Relaxed structures: Fm-3m YP(100) on Pnma Sb2Se3(100)

3 cells of YP(100) on 1 of Sb2Se3(100), with [011] along [010]; the film is strained by −0.4% and −3.2% in the plane and +0.5% along its normal. The learned potential PET-MAD placed the film on the substrate, for up to three pairs of terminations. DFT then relaxed up to 6 Å on each side of the interface, with the rest of the substrate held and the rest of the film rigid, and the same atoms of each slab alone.

The interface (15 P, 16 Sb, 24 Se and 15 Y atoms), relaxed in r2SCAN+rVV10:
70
Lattice="3.9915 0 0 0 11.6356 0 0 0 50.4" pbc="T T F"
Se 0.994 2.22 6.591
Se 2.988 5.281 7.408
Sb 2.986 0.526 7.463
Se 0.998 10.084 8.587
Sb 0.992 4.043 8.652
Sb 2.988 7.879 9.569
Se 2.992 1.492 9.841
Se 0.994 6.416 10.672
Sb 0.993 11.212 10.915
Se 2.994 9.385 11.741
Se 0.998 3.567 12.695
Sb 2.994 5.378 13.474
Se 2.994 0.633 13.686
Se 0.998 7.304 14.576
Sb 0.998 1.996 14.856
Sb 2.994 9.64 15.576
Se 2.994 4.331 15.856
Se 0.998 11.002 16.746
Sb 0.998 6.258 16.958
Se 2.994 8.068 17.737
Se 0.998 2.251 18.691
Sb 2.994 0.44 19.471
Se 2.994 5.184 19.683
Se 0.998 10.149 20.572
Sb 0.998 3.822 20.853
Sb 2.994 7.814 21.572
Se 2.994 1.487 21.853
Se 0.998 6.451 22.742
Sb 0.998 11.196 22.954
Se 2.994 9.385 23.733
Se 0.981 3.589 24.649
Sb 2.971 5.513 25.518
Se 2.978 0.684 25.673
Se 0.98 7.234 26.585
Sb 0.982 2.253 26.86
Sb 2.979 10.174 27.332
Se 2.976 4.201 27.813
Se 0.983 11.096 28.839
Sb 0.979 6.319 29.119
Se 2.974 8.049 29.624
P 0.967 1.855 32.342
P 0.968 5.726 32.288
Y 2.963 3.771 32.473
Y 2.964 7.706 32.487
P 0.968 9.635 32.468
Y 2.963 11.548 32.489
P 2.963 3.803 35.247
Y 0.967 1.853 35.255
Y 0.967 5.742 35.262
P 2.963 7.663 35.299
Y 0.967 9.611 35.276
P 2.963 11.562 35.279
P 0.967 1.858 38.121
Y 2.963 3.798 38.121
P 0.967 5.737 38.121
Y 2.963 7.676 38.121
P 0.967 9.616 38.121
Y 2.963 11.555 38.121
P 2.96 3.8 40.948
P 2.96 7.679 40.948
P 2.96 11.557 40.948
Y 0.966 1.861 40.973
Y 0.966 5.739 40.973
Y 0.966 9.618 40.973
Y 2.962 3.803 43.715
Y 2.962 7.681 43.715
Y 2.962 11.56 43.715
P 0.967 1.863 43.837
P 0.967 5.741 43.837
P 0.967 9.62 43.837

The strained slab of Fm-3m YP(100) alone (15 P and 15 Y atoms), relaxed in r2SCAN+rVV10:
30
Lattice="3.9915 0 0 0 11.6356 0 0 0 25.6" pbc="T T F"
P 0.964 1.821 7.085
P 0.964 5.7 7.084
P 0.964 9.578 7.084
Y 2.959 3.761 7.206
Y 2.959 7.64 7.205
Y 2.959 11.518 7.205
Y 0.963 1.819 9.947
Y 0.963 5.698 9.948
Y 0.963 9.576 9.947
P 2.957 3.759 9.973
P 2.957 7.637 9.972
P 2.957 11.516 9.972
P 0.965 1.817 12.801
Y 2.961 3.756 12.801
P 0.965 5.696 12.801
Y 2.961 7.635 12.801
P 0.965 9.574 12.801
Y 2.961 11.513 12.801
P 2.957 3.759 15.628
P 2.957 7.637 15.628
P 2.957 11.516 15.628
Y 0.964 1.819 15.652
Y 0.964 5.698 15.652
Y 0.964 9.576 15.652
Y 2.96 3.761 18.395
Y 2.96 7.64 18.395
Y 2.96 11.518 18.395
P 0.964 1.821 18.516
P 0.964 5.7 18.516
P 0.964 9.578 18.516
